Relaxed point defects in GaN (P42/mnm)

Each is one defect in a periodic cell, named by the atoms that it adds and removes. Nearby atoms may have rearranged, and its site needn't be the most stable one. Unless it was free, the lattice is the bulk crystal's, which may come from another functional.

One interstitial Ga atom (Ga33N32, charge +3), loosely relaxed in r2SCAN:
65
Lattice="5.4681 5.4681 -6.365 5.4681 -5.4681 -6.365 -5.4681 5.4681 -6.365" pbc="T T T"
N 4.417 4.404 -17.496
Ga 6.343 4.362 -17.427
Ga 4.387 6.329 -17.426
Ga 3.679 3.664 -15.867
N 7.206 3.726 -15.89
N 4.422 4.405 -14.277
Ga 6.407 4.459 -14.31
Ga 4.485 6.389 -14.312
Ga 2.27 0.503 -12.73
N 3.815 1.6 -12.732
Ga 7.257 1.776 -12.731
Ga 0.527 2.242 -12.733
Ga 3.589 3.576 -12.731
N 7.202 3.713 -12.731
N 1.616 3.792 -12.732
Ga 1.803 7.23 -12.732
N 3.74 7.182 -12.732
N 1.012 0.985 -11.222
N 4.422 4.405 -11.186
Ga 6.407 4.459 -11.152
Ga 4.486 6.389 -11.151
N 4.503 -1.012 -11.131
Ga 6.481 -1.026 -11.135
Ga 4.618 0.963 -11.094
N 6.586 0.962 -11.147
N -0.996 4.489 -11.13
Ga 0.98 4.591 -11.094
Ga -1.002 6.467 -11.137
N 0.988 6.559 -11.148
Ga 1.756 1.728 -9.571
N 3.739 1.706 -9.576
N 1.721 3.711 -9.575
Ga 3.68 3.664 -9.596
N 7.207 3.726 -9.572
Ga 1.787 7.23 -9.55
Ga 3.729 -1.751 -9.549
N 7.189 -1.757 -9.522
N -1.716 1.725 -9.524
Ga 7.255 1.762 -9.548
Ga -1.739 3.717 -9.549
N -1.728 7.174 -9.523
N 4.471 -0.979 -7.969
Ga 6.447 -0.876 -8.004
N 0.987 0.96 -7.982
Ga 4.466 0.999 -7.961
N 6.455 1.091 -7.951
Ga 1.013 4.442 -7.963
N 4.417 4.405 -7.967
Ga 6.344 4.364 -8.035
N -0.964 4.455 -7.967
Ga 4.386 6.329 -8.038
Ga -0.851 6.43 -8.004
N 1.118 6.43 -7.951
N 3.983 -3.656 -6.367
Ga 3.649 -1.593 -6.366
Ga 1.725 1.7 -6.367
N 3.703 1.696 -6.367
Ga -1.577 3.629 -6.367
Ga 3.655 3.644 -6.367
N 1.707 3.678 -6.366
N -3.643 3.954 -6.366
N 0.987 0.96 -4.751
N -1.716 1.725 -3.21
Ga 1.756 1.728 -3.161
N 1.013 0.985 -1.511

One interstitial Ga atom (Ga33N32, charge +1), loosely relaxed in r2SCAN:
65
Lattice="5.4681 5.4681 -6.365 5.4681 -5.4681 -6.365 -5.4681 5.4681 -6.365" pbc="T T T"
Ga 6.242 4.349 -17.451
N 4.349 4.48 -17.496
Ga 4.406 6.471 -17.497
Ga 3.678 3.687 -15.88
N 7.181 3.716 -15.917
N 4.484 4.477 -14.352
Ga 7.249 1.767 -12.756
Ga 1.625 1.92 -12.774
N 3.846 1.856 -12.737
N 7.195 3.733 -12.725
N 1.734 3.816 -12.742
Ga 3.727 3.799 -12.739
Ga 1.743 7.146 -12.734
N 3.738 7.098 -12.744
N 1.651 9.098 -12.724
Ga 2.757 -0.027 -11.928
N 4.561 -1.07 -11.146
Ga 6.518 -0.995 -11.133
N 6.582 0.991 -11.128
N 0.886 1.064 -11.13
Ga 4.694 1.163 -11.095
N -1.01 4.472 -11.148
Ga 0.959 4.498 -11.12
N 4.472 4.476 -11.122
Ga -0.98 6.443 -11.14
N 0.997 6.457 -11.124
Ga 1.746 1.768 -9.55
Ga -1.763 3.734 -9.559
N 1.734 3.733 -9.553
Ga 1.768 7.204 -9.55
Ga 3.72 -1.773 -9.55
N 7.196 -1.762 -9.526
N -1.736 1.763 -9.523
N 3.754 1.752 -9.55
Ga 7.254 1.78 -9.508
Ga 3.701 3.733 -9.545
N -1.73 7.185 -9.546
Ga 0.989 -0.986 -7.951
N 4.441 -0.993 -7.964
Ga 6.414 -0.961 -7.988
Ga -0.944 0.953 -7.998
N 1.028 0.991 -7.961
Ga 4.48 0.982 -7.951
N 6.453 0.989 -7.977
N -0.989 4.464 -7.965
Ga 0.994 4.492 -7.964
N 4.452 4.477 -7.953
Ga 6.421 4.472 -7.953
Ga 4.48 6.445 -7.96
Ga -0.944 6.47 -7.959
N 1.022 6.457 -7.957
N 3.738 -3.718 -6.384
Ga 3.7 -1.743 -6.37
Ga 1.768 1.741 -6.367
N 3.74 1.734 -6.362
Ga -1.584 3.511 -6.432
N 1.723 3.718 -6.381
Ga 3.684 3.7 -6.389
Ga 0.982 -0.977 -4.773
N 1.012 0.995 -4.78
Ga -0.955 0.963 -4.75
N 1.728 -1.718 -3.177
N -1.732 1.733 -3.187
Ga 1.761 1.733 -3.189
N 0.993 1.004 -1.593

One interstitial Ga atom (Ga33N32, charge +2, atomic moments summing to 0.7 μB), loosely relaxed in r2SCAN:
65
Lattice="5.4681 5.4681 -6.365 5.4681 -5.4681 -6.365 -5.4681 5.4681 -6.365" pbc="T T T"
N 4.412 4.412 -17.493
Ga 6.341 4.357 -17.432
Ga 4.389 6.338 -17.43
Ga 3.677 3.67 -15.865
N 7.203 3.72 -15.889
N 4.427 4.419 -14.284
Ga 6.409 4.456 -14.31
Ga 4.492 6.398 -14.311
Ga 2.291 0.493 -12.731
N 3.834 1.627 -12.732
Ga 7.268 1.758 -12.732
Ga 0.536 2.252 -12.732
Ga 3.605 3.594 -12.732
N 7.198 3.706 -12.731
N 1.641 3.804 -12.731
Ga 1.794 7.225 -12.732
N 3.744 7.188 -12.732
N 1.018 0.976 -11.226
N 4.427 4.419 -11.18
Ga 6.409 4.456 -11.153
Ga 4.492 6.398 -11.152
N 4.5 -1.009 -11.131
Ga 6.477 -1.029 -11.133
Ga 4.618 0.97 -11.097
N 6.582 0.955 -11.141
N -1.009 4.5 -11.129
Ga 0.972 4.58 -11.096
Ga -0.999 6.473 -11.137
N 0.989 6.542 -11.142
Ga 1.758 1.721 -9.577
N 3.74 1.713 -9.576
N 1.716 3.702 -9.576
Ga 3.676 3.67 -9.597
N 7.203 3.72 -9.573
Ga 1.789 7.224 -9.551
N 7.184 -1.766 -9.521
Ga 3.724 -1.747 -9.549
N -1.712 1.732 -9.522
Ga 7.257 1.756 -9.547
Ga -1.744 3.721 -9.548
N -1.727 7.18 -9.523
N 4.459 -0.968 -7.969
Ga 6.44 -0.888 -8.001
N 0.996 0.959 -7.981
Ga 4.469 1.006 -7.962
N 6.457 1.074 -7.956
Ga 1.009 4.439 -7.964
N 4.412 4.412 -7.97
Ga 6.341 4.357 -8.03
N -0.968 4.459 -7.967
Ga 4.389 6.338 -8.033
Ga -0.85 6.437 -8.002
N 1.114 6.423 -7.957
N 3.947 -3.669 -6.367
Ga 3.652 -1.609 -6.366
Ga 1.732 1.7 -6.367
N 3.709 1.708 -6.367
Ga -1.598 3.639 -6.366
N 1.703 3.676 -6.366
Ga 3.655 3.657 -6.366
N -3.669 3.905 -6.366
N 0.996 0.959 -4.752
N -1.712 1.732 -3.211
Ga 1.759 1.721 -3.156
N 1.018 0.976 -1.507

N in place of one Ga atom (Ga31N33, charge +2), loosely relaxed in r2SCAN:
64
Lattice="5.4681 5.4681 -6.365 5.4681 -5.4681 -6.365 -5.4681 5.4681 -6.365" pbc="T T T"
N 4.545 4.554 -17.513
Ga 3.745 3.752 -15.94
N 4.439 4.448 -14.3
Ga 6.433 4.489 -14.337
Ga 4.492 6.442 -14.337
N 1.18 1.172 -13.979
N 3.366 1.668 -12.733
N 1.792 1.778 -12.735
Ga 7.171 1.792 -12.733
N 9.146 1.775 -12.732
N 1.658 3.367 -12.731
Ga 3.67 3.682 -12.732
Ga 1.796 7.17 -12.733
N 1.767 9.143 -12.732
N 1.181 1.173 -11.487
Ga 1.033 -0.974 -11.208
Ga 6.429 -0.956 -11.156
Ga -0.973 1.04 -11.207
N 6.378 1.041 -11.158
N 4.439 4.448 -11.165
Ga -0.95 6.437 -11.157
N 1.047 6.376 -11.16
N 4.453 -1.012 -11.143
Ga 4.391 0.938 -11.108
Ga 0.933 4.389 -11.111
N -1.018 4.461 -11.143
Ga 6.433 4.488 -11.128
Ga 4.492 6.442 -11.127
Ga 3.698 -1.762 -9.55
N 1.722 -1.716 -9.582
N 7.223 -1.712 -9.575
N -1.714 1.731 -9.582
Ga 1.808 1.805 -9.585
Ga -1.771 3.706 -9.551
N -1.709 7.231 -9.577
Ga 1.74 7.205 -9.55
Ga 7.208 1.736 -9.549
N 3.759 1.762 -9.523
N 1.755 3.756 -9.524
Ga 3.744 3.752 -9.526
Ga 6.4 -1.081 -7.989
N 4.45 -1.008 -7.958
N 1.006 1.003 -8.021
N -1.016 4.455 -7.958
N 4.544 4.553 -7.953
Ga -1.078 6.405 -7.993
N 6.514 0.906 -7.939
Ga 4.518 0.968 -7.944
Ga 0.96 4.512 -7.944
N 0.908 6.509 -7.942
N 1.706 -1.701 -6.367
Ga 3.666 -1.723 -6.368
N -1.697 1.713 -6.368
Ga 1.768 1.763 -6.368
N 3.761 1.765 -6.368
Ga -1.731 3.673 -6.368
N 1.757 3.757 -6.368
Ga 3.743 3.751 -6.367
N 1.007 1.002 -4.714
N 1.722 -1.717 -3.153
N -1.714 1.731 -3.153
Ga 1.808 1.805 -3.151
Ga 1.032 -0.977 -1.526
Ga -0.972 1.04 -1.527

N in place of one Ga atom (Ga31N33, charge -2), loosely relaxed in r2SCAN:
64
Lattice="5.4681 5.4681 -6.365 5.4681 -5.4681 -6.365 -5.4681 5.4681 -6.365" pbc="T T T"
Ga 6.429 4.432 -17.572
Ga 4.419 6.437 -17.571
N 4.425 4.434 -17.505
Ga 3.683 3.692 -15.894
N 4.485 4.491 -14.369
Ga 6.433 4.5 -14.35
Ga 4.494 6.44 -14.351
N 1.481 1.564 -12.736
N 9.054 1.726 -12.737
Ga 6.96 1.806 -12.738
N 4.498 1.993 -12.737
Ga 3.695 3.706 -12.737
N 1.991 4.53 -12.736
Ga 1.804 6.953 -12.736
N 1.717 9.061 -12.734
N 0.933 0.956 -11.461
N 4.456 -0.999 -11.162
Ga 4.53 0.994 -11.17
N -1.006 4.465 -11.16
Ga 0.984 4.539 -11.17
Ga 6.442 -1.022 -11.12
N 6.531 0.918 -11.081
N 4.484 4.491 -11.104
Ga 6.433 4.5 -11.121
Ga 4.494 6.44 -11.121
Ga -1.03 6.452 -11.121
N 0.908 6.541 -11.08
Ga 1.708 1.715 -9.752
N 1.744 -1.713 -9.564
Ga 3.718 -1.742 -9.554
N 3.678 1.705 -9.608
N -1.721 1.751 -9.564
Ga 7.229 1.771 -9.554
Ga -1.75 3.726 -9.553
N 1.695 3.685 -9.608
Ga 3.683 3.693 -9.578
Ga 1.763 7.239 -9.555
N 7.163 -1.783 -9.498
N -1.791 7.172 -9.5
N 1.008 1.015 -8.045
Ga 4.438 0.984 -7.986
N 6.376 1.074 -8.028
Ga 0.974 4.446 -7.986
N 4.427 4.433 -7.968
N 1.064 6.386 -8.028
N 4.462 -1.003 -7.948
Ga 6.453 -0.928 -7.937
Ga 6.431 4.431 -7.898
N -1.013 4.469 -7.945
Ga 4.421 6.437 -7.901
Ga -0.936 6.463 -7.94
Ga 3.682 -1.793 -6.372
N 1.717 -1.681 -6.37
N -1.686 1.724 -6.371
Ga 1.719 1.725 -6.37
N 3.687 1.708 -6.372
Ga -1.802 3.686 -6.371
N 1.699 3.695 -6.371
Ga 3.677 3.685 -6.372
N 1.008 1.015 -4.695
N 1.744 -1.713 -3.177
N -1.72 1.751 -3.178
Ga 1.707 1.715 -2.988
N 0.936 0.955 -1.275

N in place of one Ga atom (Ga31N33, charge +1, atomic moments summing to 0.8 μB), loosely relaxed in r2SCAN:
64
Lattice="5.4681 5.4681 -6.365 5.4681 -5.4681 -6.365 -5.4681 5.4681 -6.365" pbc="T T T"
N 4.49 4.539 -17.504
Ga 4.398 6.496 -17.546
N 7.174 3.761 -15.963
Ga 3.729 3.735 -15.91
N 4.41 4.489 -14.298
Ga 6.405 4.478 -14.339
N 4.023 1.735 -12.733
Ga 7.141 1.766 -12.732
N 9.124 1.779 -12.733
N 1.321 1.866 -12.732
N 1.563 3.296 -12.732
Ga 3.743 3.553 -12.733
N 7.144 3.75 -12.732
Ga 1.805 7.186 -12.733
N 1.754 9.174 -12.732
N 0.996 1.218 -11.503
Ga 0.979 -0.958 -11.213
N 4.41 4.489 -11.168
N 1.045 6.371 -11.176
N 4.486 -0.998 -11.135
Ga 6.458 -0.994 -11.137
Ga 4.555 0.981 -11.142
N 6.544 0.97 -11.097
Ga 0.917 4.383 -11.127
N -1.04 4.47 -11.146
Ga 6.404 4.478 -11.124
Ga -0.956 6.441 -11.146
Ga 3.696 -1.731 -9.567
N 3.777 1.748 -9.555
Ga 1.812 1.781 -9.632
N 1.745 3.72 -9.556
Ga 3.729 3.735 -9.555
Ga 1.784 7.196 -9.59
N 7.214 -1.749 -9.543
Ga 7.252 1.728 -9.51
N -1.701 1.767 -9.547
Ga -1.772 3.737 -9.532
N -1.691 7.215 -9.546
Ga 6.386 -1.085 -7.973
N 4.428 -0.998 -7.955
Ga -0.963 0.993 -7.958
N 1.027 0.993 -8.033
Ga 4.512 0.974 -7.956
N -0.983 4.47 -7.965
Ga 0.99 4.475 -7.963
N 4.49 4.539 -7.961
Ga -0.913 6.449 -7.958
N 1.075 6.438 -8.002
N 6.513 0.904 -7.924
Ga 4.397 6.496 -7.92
N 6.464 -4.25 -7.596
Ga 3.64 -1.729 -6.368
Ga 1.779 1.737 -6.368
N -1.69 1.762 -6.368
N 3.77 1.756 -6.368
Ga -1.724 3.736 -6.367
N 1.748 3.718 -6.367
Ga 3.72 3.734 -6.367
Ga -0.963 0.993 -4.778
N 1.027 0.993 -4.703
N -1.701 1.767 -3.19
N 1.706 -1.706 -3.135
Ga 1.812 1.781 -3.103
Ga 0.98 -0.957 -1.52

N in place of one Ga atom (Ga31N33, charge -1, atomic moments summing to 0.7 μB), loosely relaxed in r2SCAN:
64
Lattice="5.4681 5.4681 -6.365 5.4681 -5.4681 -6.365 -5.4681 5.4681 -6.365" pbc="T T T"
Ga 6.407 4.379 -17.574
Ga 4.376 6.413 -17.57
N 4.427 4.438 -17.501
Ga 3.679 3.688 -15.884
N 4.481 4.488 -14.362
Ga 6.43 4.502 -14.348
N 1.444 1.508 -12.736
N 9.067 1.732 -12.736
Ga 6.996 1.801 -12.736
N 4.386 1.954 -12.737
Ga 3.685 3.704 -12.737
N 1.955 4.458 -12.736
Ga 1.802 6.977 -12.736
N 1.724 9.062 -12.735
N 0.948 0.949 -11.497
N 4.46 -0.998 -11.163
Ga 4.541 0.991 -11.162
N -1.008 4.471 -11.162
Ga 0.981 4.557 -11.159
Ga 6.442 -1.014 -11.125
N 6.54 0.936 -11.086
N 4.48 4.487 -11.11
Ga 6.429 4.502 -11.123
Ga -1.023 6.454 -11.125
N 0.923 6.554 -11.079
Ga 1.726 1.733 -9.732
N 1.751 -1.69 -9.572
Ga 3.73 -1.73 -9.554
N 3.686 1.703 -9.601
N -1.696 1.758 -9.572
Ga 7.243 1.784 -9.556
Ga -1.738 3.738 -9.553
N 1.692 3.695 -9.602
Ga 3.679 3.688 -9.587
Ga 1.776 7.252 -9.553
N 7.16 -1.773 -9.504
N -1.783 7.171 -9.507
Ga -0.97 0.97 -7.982
N 1.013 1.018 -8.046
Ga 4.445 0.985 -7.983
N 6.391 1.086 -8.028
N 4.428 4.438 -7.971
Ga 0.974 4.454 -7.982
N 1.074 6.404 -8.022
N 4.461 -0.998 -7.946
Ga 6.45 -0.91 -7.947
Ga 6.407 4.379 -7.896
N -1.008 4.471 -7.945
Ga 4.376 6.413 -7.901
Ga -0.926 6.46 -7.947
Ga 3.675 -1.772 -6.372
N 1.709 -1.689 -6.37
N -1.689 1.72 -6.371
Ga 1.727 1.734 -6.371
N 3.698 1.712 -6.372
Ga -1.785 3.683 -6.372
N 1.702 3.706 -6.371
Ga 3.668 3.678 -6.371
Ga -0.97 0.97 -4.76
N 1.013 1.018 -4.695
N 1.751 -1.689 -3.169
N -1.696 1.758 -3.17
Ga 1.725 1.734 -3.009
N 0.948 0.949 -1.243

N in place of one Ga atom (Ga31N33, charge +3, atomic moments summing to 0.7 μB), loosely relaxed in r2SCAN:
64
Lattice="5.4681 5.4681 -6.365 5.4681 -5.4681 -6.365 -5.4681 5.4681 -6.365" pbc="T T T"
Ga 6.436 4.468 -17.58
N 4.493 4.525 -17.512
Ga 4.308 6.444 -17.531
Ga 3.726 3.729 -15.917
N 4.418 4.476 -14.308
Ga 6.422 4.492 -14.343
N 1.069 1.235 -13.92
N 4.075 1.758 -12.736
Ga 7.155 1.784 -12.736
N 9.148 1.763 -12.735
N 1.275 1.875 -12.736
N 1.573 3.27 -12.736
Ga 3.754 3.64 -12.736
N 7.154 3.753 -12.735
Ga 1.787 7.183 -12.737
N 1.754 9.177 -12.735
N 1.072 1.234 -11.551
Ga 6.449 -0.986 -11.154
N -1.028 4.454 -11.151
N 4.417 4.476 -11.163
Ga -0.978 6.428 -11.161
N 1.022 6.387 -11.173
N 4.475 -1.007 -11.142
Ga 4.537 0.937 -11.079
N 6.504 1.002 -11.121
Ga 0.919 4.408 -11.102
Ga 6.422 4.492 -11.128
N 1.709 -1.696 -9.598
Ga 3.696 -1.744 -9.564
N 7.218 -1.726 -9.562
N 3.744 1.74 -9.553
N -1.723 1.754 -9.551
Ga 1.787 1.814 -9.58
Ga 3.726 3.729 -9.554
N -1.723 7.207 -9.555
Ga 1.753 7.217 -9.597
Ga 7.221 1.749 -9.512
Ga -1.771 3.724 -9.543
N 1.75 3.743 -9.545
Ga 6.388 -1.06 -8.006
N 4.44 -1.015 -7.957
Ga -0.982 0.988 -7.958
N 0.998 1 -8.026
N -0.993 4.462 -7.966
Ga 0.982 4.483 -7.952
N 4.494 4.524 -7.96
Ga -0.931 6.406 -8.028
N 1.036 6.47 -7.987
N 6.489 0.919 -7.935
Ga 4.489 0.96 -7.947
Ga 6.436 4.467 -7.891
Ga 4.31 6.445 -7.94
Ga 3.653 -1.731 -6.371
N -1.715 1.742 -6.372
Ga 1.756 1.748 -6.371
N 3.742 1.745 -6.372
Ga -1.728 3.705 -6.372
N 1.745 3.733 -6.371
Ga 3.711 3.713 -6.371
Ga -0.982 0.988 -4.784
N 0.998 1 -4.715
N -1.724 1.753 -3.191
Ga 1.788 1.813 -3.162
N 1.709 -1.696 -3.143

Ga in place of one N atom (Ga33N31, charge +2), loosely relaxed in r2SCAN:
64
Lattice="5.4681 5.4681 -6.365 5.4681 -5.4681 -6.365 -5.4681 5.4681 -6.365" pbc="T T T"
N 4.454 4.409 -17.512
Ga 6.433 4.386 -17.461
Ga 4.47 6.352 -17.462
Ga 3.703 3.693 -15.913
Ga 6.377 4.512 -14.352
N 4.429 4.506 -14.347
Ga 1.858 1.305 -12.723
N 3.682 1.821 -12.731
Ga 7.244 1.772 -12.733
N 7.063 3.748 -12.729
Ga 3.592 3.855 -12.742
Ga 1.799 7.288 -12.73
N 6.493 1.006 -11.157
N -0.958 4.476 -11.196
Ga 1.17 4.628 -11.189
N 4.472 -0.965 -11.126
Ga 6.445 -0.974 -11.126
N 1.009 0.87 -11.078
Ga 4.516 1.016 -11.137
N 4.417 4.503 -11.128
Ga 6.371 4.513 -11.109
Ga -0.941 6.489 -11.132
N 1.021 6.56 -11.132
N -1.711 1.751 -9.565
Ga 7.258 1.785 -9.59
Ga -1.718 3.727 -9.564
N 1.725 3.725 -9.595
Ga 3.7 3.688 -9.558
N 1.768 -1.736 -9.496
Ga 3.759 -1.747 -9.524
N 7.196 -1.736 -9.499
Ga 1.762 1.729 -9.55
N 3.742 1.721 -9.544
N -1.73 7.196 -9.547
Ga 1.79 7.247 -9.511
Ga -0.974 1.021 -7.961
N 0.995 1.009 -7.957
Ga 4.537 1.01 -7.961
N 6.492 1.103 -7.967
N 4.451 4.404 -7.958
Ga 6.43 4.388 -7.995
N -0.998 4.505 -7.965
Ga 0.975 4.491 -7.967
Ga 4.458 6.341 -8.006
Ga -0.953 6.485 -7.959
N 4.528 -1.011 -7.884
Ga 6.708 -0.819 -7.886
N 1.025 6.472 -7.942
N 3.794 -3.705 -6.369
Ga 5.491 -2.581 -6.403
Ga 3.412 -1.383 -6.357
N 3.723 1.691 -6.367
N -1.712 1.771 -6.368
Ga 1.733 1.753 -6.364
Ga -1.722 3.739 -6.363
N 1.721 3.728 -6.364
Ga 3.688 3.67 -6.368
N -3.71 3.783 -6.364
Ga -0.979 1.018 -4.776
N 0.991 1.01 -4.769
N 1.761 -1.729 -3.232
N -1.712 1.745 -3.172
Ga 1.758 1.735 -3.177
N 1.002 0.879 -1.643

Ga in place of one N atom (Ga33N31, charge +4), loosely relaxed in r2SCAN:
64
Lattice="5.4681 5.4681 -6.365 5.4681 -5.4681 -6.365 -5.4681 5.4681 -6.365" pbc="T T T"
N 4.39 4.493 -17.498
Ga 6.309 4.408 -17.436
Ga 4.399 6.425 -17.446
Ga 3.657 3.732 -15.886
N 7.168 3.747 -15.908
N 4.406 4.485 -14.301
Ga 6.418 4.513 -14.33
Ga 2.209 0.584 -12.729
N 3.783 1.677 -12.731
Ga 7.251 1.805 -12.73
Ga 0.554 2.468 -12.731
Ga 3.885 3.602 -12.731
N 7.138 3.748 -12.73
Ga 1.81 7.256 -12.731
N 0.996 1.086 -11.235
N 4.406 4.484 -11.161
N 0.991 6.529 -11.167
Ga 6.449 -0.975 -11.138
N 4.472 -0.946 -11.131
Ga 4.6 1.016 -11.079
N 6.563 1.005 -11.144
Ga 6.418 4.513 -11.13
N -1.078 4.554 -11.125
Ga 0.875 4.579 -11.071
Ga -1.013 6.53 -11.144
Ga 3.687 -1.707 -9.568
Ga 1.757 1.767 -9.57
N 3.739 1.778 -9.567
N 1.696 3.745 -9.586
Ga 3.657 3.732 -9.575
N 7.169 3.747 -9.552
Ga 1.783 7.24 -9.558
N 7.164 -1.725 -9.511
N -1.723 1.783 -9.524
Ga 7.251 1.772 -9.538
Ga -1.781 3.761 -9.528
N -1.729 7.246 -9.531
N 4.39 -0.914 -7.972
Ga 6.343 -0.889 -8.026
N 0.991 1.002 -7.984
Ga 4.454 1.062 -7.953
Ga 6.31 4.41 -8.024
N -0.995 4.522 -7.966
Ga 0.982 4.493 -7.958
N 4.39 4.494 -7.964
Ga 4.4 6.426 -8.016
Ga -0.868 6.485 -8.018
N 1.096 6.473 -7.952
Ga -0.976 1.006 -7.949
N 6.459 1.061 -7.929
N 3.95 -3.572 -6.366
Ga 3.586 -1.555 -6.366
Ga 1.727 1.745 -6.366
N -1.724 1.783 -6.366
N 3.705 1.773 -6.366
Ga -1.605 3.699 -6.366
N 1.683 3.721 -6.365
Ga 3.636 3.723 -6.366
N -3.668 4.004 -6.365
Ga -0.976 1.006 -4.783
N 0.991 1.002 -4.747
N -1.723 1.782 -3.208
Ga 1.758 1.766 -3.161
N 0.998 1.084 -1.497

Ga in place of one N atom (Ga33N31, charge +6), loosely relaxed in r2SCAN:
64
Lattice="5.4681 5.4681 -6.365 5.4681 -5.4681 -6.365 -5.4681 5.4681 -6.365" pbc="T T T"
N 4.449 4.437 -17.491
Ga 6.35 4.373 -17.447
Ga 4.315 6.346 -17.41
Ga 3.715 3.691 -15.873
N 3.706 7.221 -15.883
N 4.451 4.468 -14.304
Ga 4.469 6.466 -14.307
Ga 2.175 0.67 -12.729
N 3.783 1.672 -12.731
Ga 7.185 1.819 -12.731
Ga 0.254 2.318 -12.729
Ga 4.047 3.564 -12.731
N 7.152 3.779 -12.73
Ga 1.81 7.228 -12.731
N 0.931 1.189 -11.257
Ga 6.491 -0.958 -11.176
N -0.98 4.486 -11.157
N 4.45 4.469 -11.158
Ga -1.046 6.534 -11.153
N 4.528 -0.978 -11.125
Ga 4.568 0.981 -11.076
N 6.524 1.026 -11.138
N 0.958 6.587 -11.149
Ga 0.893 4.711 -10.847
Ga 3.737 -1.747 -9.58
N 3.699 1.733 -9.564
Ga 1.721 1.788 -9.568
Ga 7.227 1.822 -9.565
Ga 3.715 3.691 -9.587
N 3.706 7.222 -9.578
N 1.76 -1.673 -9.544
N 7.23 -1.708 -9.548
Ga -1.731 3.72 -9.516
N 1.762 3.76 -9.548
N -1.769 7.2 -9.533
Ga 1.76 7.29 -9.531
Ga 6.361 -0.756 -8.25
Ga 4.315 6.347 -8.051
Ga 0.987 -0.908 -7.977
N 0.961 1.038 -7.985
N 4.45 4.439 -7.971
Ga 6.351 4.376 -8.015
N -0.94 4.49 -7.972
Ga -0.901 6.449 -8.02
N 1.056 6.494 -7.958
N 4.487 -0.981 -7.94
Ga 4.421 1.066 -7.943
N 6.425 1.12 -7.946
Ga 1.023 4.51 -7.921
N 3.828 -3.673 -6.366
Ga 3.57 -1.568 -6.366
N 3.67 1.737 -6.366
N -1.751 1.783 -6.366
Ga 1.693 1.768 -6.366
Ga -1.591 3.706 -6.366
N 1.747 3.738 -6.365
Ga 3.679 3.698 -6.366
N -3.622 4.077 -6.365
Ga 0.987 -0.908 -4.754
Ga -0.999 0.998 -4.79
N 0.96 1.038 -4.746
N 1.76 -1.672 -3.188
Ga 1.722 1.789 -3.164
N 0.933 1.189 -1.474

Ga in place of one N atom (Ga33N31, charge -2), loosely relaxed in r2SCAN:
64
Lattice="5.4681 5.4681 -6.365 5.4681 -5.4681 -6.365 -5.4681 5.4681 -6.365" pbc="T T T"
Ga 6.381 4.352 -17.486
N 4.409 4.46 -17.506
N 7.177 3.674 -15.905
Ga 3.662 3.753 -15.877
N 4.563 4.465 -14.356
Ga 4.505 6.419 -14.321
Ga 1.814 1.519 -12.731
N 3.831 1.638 -12.731
Ga 7.256 1.773 -12.731
Ga 1.507 3.709 -12.728
Ga 3.753 3.719 -12.73
Ga 1.72 7.087 -12.731
N 3.716 7.175 -12.731
N 1.682 9.11 -12.73
N 4.434 -1.012 -11.158
Ga 6.404 -0.991 -11.202
N 6.49 0.972 -11.161
N 1.033 0.81 -11.085
Ga -0.924 0.977 -11.147
Ga 4.508 0.975 -11.133
N 4.564 4.465 -11.106
Ga 4.505 6.419 -11.141
Ga -1.06 6.538 -11.113
N 0.899 6.584 -11.06
N -1.211 4.608 -11.044
Ga 0.81 4.593 -10.905
N 7.159 -1.738 -9.674
Ga 3.649 -1.747 -9.586
N -1.712 1.73 -9.553
Ga 7.232 1.742 -9.589
Ga 1.735 1.755 -9.582
N 3.705 1.788 -9.599
N 7.176 3.674 -9.555
Ga 3.662 3.753 -9.585
Ga -1.82 3.721 -9.51
Ga 1.764 7.21 -9.507
N -1.762 7.256 -9.497
N 1.691 3.73 -9.421
Ga 6.278 -0.876 -8.19
N 4.259 -0.86 -8.053
Ga 1.038 -0.977 -7.959
N 1.02 1.001 -7.956
Ga 4.409 1.071 -7.984
N 6.368 1.115 -8.036
Ga 6.381 4.352 -7.974
N 4.41 4.46 -7.955
Ga -0.96 6.443 -7.964
N -1.034 4.456 -7.939
Ga 0.936 4.477 -7.893
N 1.023 6.439 -7.935
N 3.773 -3.712 -6.366
N 1.775 -1.74 -6.366
Ga 3.826 -1.709 -6.366
Ga 1.74 1.753 -6.366
N 3.704 1.785 -6.366
Ga -1.82 3.691 -6.366
N 1.694 3.71 -6.365
Ga 3.654 3.744 -6.365
Ga 1.038 -0.978 -4.772
N 1.02 1 -4.776
N -1.712 1.731 -3.179
Ga 1.736 1.754 -3.15
N 1.034 0.81 -1.646
Ga -0.923 0.977 -1.585
